Relaxed structures from a DFT study of HCOOH adsorbed on Mo(110) precovered with 5.3 Br per nm²

They can include metastable forms and reference structures, such as a clean host or a free molecule. Learned potentials proposed many of the starting structures, and made any amorphous part.

A slab (Br6CH2Mo64O2), relaxed in rev-vdW-DF2 with the first 32 atoms held:
75
Lattice="10.9074 0 0 -3.6358 10.2836 0 0 0 22.5" pbc="T T F"
Mo 0 0 6
Mo 2.727 0 6
Mo 5.454 0 6
Mo 8.181 0 6
Mo -0.909 2.571 6
Mo 1.818 2.571 6
Mo 4.545 2.571 6
Mo 7.272 2.571 6
Mo -1.818 5.142 6
Mo 0.909 5.142 6
Mo 3.636 5.142 6
Mo 6.363 5.142 6
Mo -2.727 7.713 6
Mo 0 7.713 6
Mo 2.727 7.713 6
Mo 5.454 7.713 6
Mo 0.909 1.285 8.226
Mo 3.636 1.285 8.226
Mo 6.363 1.285 8.226
Mo 9.089 1.285 8.226
Mo 0 3.856 8.226
Mo 2.727 3.856 8.226
Mo 5.454 3.856 8.226
Mo 8.181 3.856 8.226
Mo -0.909 6.427 8.226
Mo 1.818 6.427 8.226
Mo 4.545 6.427 8.226
Mo 7.272 6.427 8.226
Mo -1.818 8.998 8.226
Mo 0.909 8.998 8.226
Mo 3.636 8.998 8.226
Mo 6.363 8.998 8.226
Mo 4.541 2.587 10.44
Mo 0.908 5.158 10.436
Mo 2.718 7.699 10.438
Mo 8.163 7.7 10.436
Mo 0.008 0.027 10.46
Mo 5.437 -0.001 10.478
Mo -0.879 2.565 10.463
Mo 1.834 2.564 10.479
Mo 7.277 2.568 10.458
Mo 3.635 5.139 10.461
Mo 9.078 5.144 10.457
Mo 6.365 5.151 10.499
Mo -0.015 7.719 10.493
Mo 5.451 7.702 10.46
Mo -0.916 10.281 10.467
Mo 4.547 10.277 10.45
Mo 8.217 3.813 12.541
Mo 6.356 1.355 12.564
Mo 0.006 3.812 12.613
Mo 2.655 3.928 12.585
Mo -0.951 6.424 12.601
Mo 4.464 6.526 12.602
Mo 0.942 9.03 12.617
Mo 6.366 8.958 12.569
Mo 3.598 9.06 12.632
Mo 0.983 1.199 12.68
Mo 9.113 1.232 12.726
Mo 3.695 1.354 12.694
Mo 5.466 3.829 12.709
Mo 1.839 6.411 12.665
Mo -1.953 8.933 12.664
Mo 7.281 6.374 12.753
O 0.171 10.212 14.296
C 2.428 0.019 14.475
Br 5.776 7.56 14.738
Br 7.404 0.437 14.773
Br -0.272 2.277 14.777
Br 3.788 3.175 14.794
Br 7.216 4.493 14.806
O -1.733 8.987 14.828
Br 0.432 6.514 14.918
H -0.989 8.412 15.152
H 2.169 0.71 15.291

A slab (Br6CH2Mo64O2), relaxed in rev-vdW-DF2 with the first 32 atoms held:
75
Lattice="10.9074 0 0 -3.6358 10.2836 0 0 0 22.5" pbc="T T F"
Mo 0 0 6
Mo 2.727 0 6
Mo 5.454 0 6
Mo 8.181 0 6
Mo -0.909 2.571 6
Mo 1.818 2.571 6
Mo 4.545 2.571 6
Mo 7.272 2.571 6
Mo -1.818 5.142 6
Mo 0.909 5.142 6
Mo 3.636 5.142 6
Mo 6.363 5.142 6
Mo -2.727 7.713 6
Mo 0 7.713 6
Mo 2.727 7.713 6
Mo 5.454 7.713 6
Mo 0.909 1.285 8.226
Mo 3.636 1.285 8.226
Mo 6.363 1.285 8.226
Mo 9.089 1.285 8.226
Mo 0 3.856 8.226
Mo 2.727 3.856 8.226
Mo 5.454 3.856 8.226
Mo 8.181 3.856 8.226
Mo -0.909 6.427 8.226
Mo 1.818 6.427 8.226
Mo 4.545 6.427 8.226
Mo 7.272 6.427 8.226
Mo -1.818 8.998 8.226
Mo 0.909 8.998 8.226
Mo 3.636 8.998 8.226
Mo 6.363 8.998 8.226
Mo 8.198 0.004 10.437
Mo 4.531 2.581 10.443
Mo 7.261 2.551 10.435
Mo 5.481 7.719 10.449
Mo 7.271 10.276 10.424
Mo 2.727 0.002 10.479
Mo 1.801 2.581 10.475
Mo 9.984 2.578 10.482
Mo 0.907 5.12 10.468
Mo 3.642 5.15 10.45
Mo 6.378 5.128 10.47
Mo 9.077 5.146 10.479
Mo 0.013 7.732 10.456
Mo 2.73 7.722 10.453
Mo 8.178 7.697 10.483
Mo 1.806 10.272 10.465
Mo 3.705 1.244 12.61
Mo 9.166 1.206 12.617
Mo 6.339 1.332 12.597
Mo 0.85 1.369 12.608
Mo 5.44 3.796 12.587
Mo 4.574 6.369 12.576
Mo -0.806 6.507 12.634
Mo 1.826 6.464 12.58
Mo 3.668 8.937 12.573
Mo 6.315 9.017 12.635
Mo -1.808 9.074 12.575
Mo 8.116 3.792 12.683
Mo 2.691 3.882 12.722
Mo -0.093 3.969 12.716
Mo 7.286 6.393 12.73
Mo 0.927 9.015 12.728
O 8.091 5.113 14.318
C -1.428 5.044 14.485
Br 2.412 7.999 14.746
Br 7.84 1.873 14.769
Br 1.216 2.886 14.778
Br 4.369 4.745 14.764
O -0.946 6.396 14.817
Br -0.497 10.008 14.788
Br 6.94 8.011 14.944
H -1.705 6.913 15.19
H -1.178 4.393 15.338

A slab (Br6CH2Mo64O2), relaxed in rev-vdW-DF2 with the first 32 atoms held:
75
Lattice="10.9074 0 0 -3.6358 10.2836 0 0 0 22.5" pbc="T T F"
Mo 0 0 6
Mo 2.727 0 6
Mo 5.454 0 6
Mo 8.181 0 6
Mo -0.909 2.571 6
Mo 1.818 2.571 6
Mo 4.545 2.571 6
Mo 7.272 2.571 6
Mo -1.818 5.142 6
Mo 0.909 5.142 6
Mo 3.636 5.142 6
Mo 6.363 5.142 6
Mo -2.727 7.713 6
Mo 0 7.713 6
Mo 2.727 7.713 6
Mo 5.454 7.713 6
Mo 0.909 1.285 8.226
Mo 3.636 1.285 8.226
Mo 6.363 1.285 8.226
Mo 9.089 1.285 8.226
Mo 0 3.856 8.226
Mo 2.727 3.856 8.226
Mo 5.454 3.856 8.226
Mo 8.181 3.856 8.226
Mo -0.909 6.427 8.226
Mo 1.818 6.427 8.226
Mo 4.545 6.427 8.226
Mo 7.272 6.427 8.226
Mo -1.818 8.998 8.226
Mo 0.909 8.998 8.226
Mo 3.636 8.998 8.226
Mo 6.363 8.998 8.226
Mo 7.269 2.548 10.434
Mo 4.532 2.583 10.449
Mo 3.639 5.149 10.449
Mo 7.27 10.282 10.424
Mo 2.728 0.002 10.476
Mo -0.893 2.576 10.451
Mo 1.808 2.58 10.478
Mo 0.909 5.12 10.457
Mo 6.361 5.132 10.466
Mo 9.074 5.139 10.472
Mo 0.006 7.73 10.458
Mo 2.731 7.716 10.455
Mo 5.471 7.714 10.473
Mo 8.166 7.706 10.466
Mo 1.83 10.269 10.495
Mo 4.566 10.278 10.456
Mo 3.694 1.223 12.614
Mo 9.134 1.239 12.594
Mo 0.832 1.351 12.608
Mo 6.301 1.351 12.623
Mo 5.485 3.774 12.59
Mo 8.181 3.837 12.6
Mo 1.826 6.43 12.567
Mo 4.554 6.385 12.588
Mo -0.856 6.502 12.594
Mo 6.387 8.968 12.63
Mo -1.82 9.069 12.589
Mo -0.103 3.942 12.727
Mo 2.68 3.872 12.708
Mo 7.297 6.402 12.745
Mo 0.917 8.99 12.713
Mo 3.677 8.96 12.691
O 8.05 4.965 14.336
C -1.465 4.894 14.509
Br 7.69 0.612 14.728
Br 4.388 4.723 14.744
Br 1.22 2.869 14.782
O -0.975 6.252 14.785
Br 2.281 7.83 14.762
Br -0.513 9.975 14.782
Br 6.908 7.933 14.982
H -1.706 6.768 15.208
H -1.231 4.275 15.39

A slab (Br6Mo64), relaxed in rev-vdW-DF2 with the first 32 atoms held:
70
Lattice="10.9074 0 0 -3.6358 10.2836 0 0 0 22.5" pbc="T T F"
Mo 0 0 6
Mo 2.727 0 6
Mo 5.454 0 6
Mo 8.181 0 6
Mo -0.909 2.571 6
Mo 1.818 2.571 6
Mo 4.545 2.571 6
Mo 7.272 2.571 6
Mo -1.818 5.142 6
Mo 0.909 5.142 6
Mo 3.636 5.142 6
Mo 6.363 5.142 6
Mo -2.727 7.713 6
Mo 0 7.713 6
Mo 2.727 7.713 6
Mo 5.454 7.713 6
Mo 0.909 1.285 8.226
Mo 3.636 1.285 8.226
Mo 6.363 1.285 8.226
Mo 9.089 1.285 8.226
Mo 0 3.856 8.226
Mo 2.727 3.856 8.226
Mo 5.454 3.856 8.226
Mo 8.181 3.856 8.226
Mo -0.909 6.427 8.226
Mo 1.818 6.427 8.226
Mo 4.545 6.427 8.226
Mo 7.272 6.427 8.226
Mo -1.818 8.998 8.226
Mo 0.909 8.998 8.226
Mo 3.636 8.998 8.226
Mo 6.363 8.998 8.226
Mo 8.189 0.013 10.44
Mo 4.54 2.59 10.447
Mo -1.817 5.154 10.434
Mo 1.813 2.564 10.471
Mo 7.269 2.576 10.463
Mo 9.996 2.569 10.476
Mo 0.914 5.116 10.457
Mo 3.641 5.147 10.465
Mo 6.367 5.134 10.453
Mo -0.004 7.721 10.486
Mo 2.721 7.721 10.463
Mo 5.459 7.723 10.456
Mo 8.17 7.71 10.458
Mo -0.9 10.281 10.474
Mo 1.805 10.273 10.468
Mo 7.277 10.26 10.461
Mo 9.153 1.224 12.626
Mo 0.873 1.334 12.615
Mo 3.696 1.267 12.601
Mo 6.352 1.338 12.601
Mo 5.46 3.833 12.611
Mo -0.063 3.926 12.616
Mo 8.149 3.892 12.645
Mo -0.874 6.391 12.598
Mo 4.546 6.388 12.582
Mo 7.343 6.391 12.609
Mo 1.783 6.456 12.602
Mo 3.653 8.943 12.605
Mo 6.263 9.047 12.637
Mo 2.72 3.856 12.708
Mo -1.814 8.989 12.677
Mo 0.894 8.995 12.729
Br 7.857 2.164 14.725
Br 7.421 8.017 14.736
Br 1.099 2.979 14.756
Br 4.362 4.771 14.778
Br 2.375 8.001 14.76
Br -0.455 10.123 14.78
